Relaxed crystal structures

Hf2ZrN4 (C2/m), relaxed in r2SCAN:
{"group": "C2/m", "cell": {"a": 10.662, "b": 3.217, "c": 5.627, "beta": 105.26}, "sites": [["Hf", "4i", 0.7289, 0, 0.2277], ["Zr", "2d", 0, 0.5, 0.5], ["N", "4i", 0.1218, 0, 0.3905], ["N", "4i", 0.3445, 0, 0.1588]]}
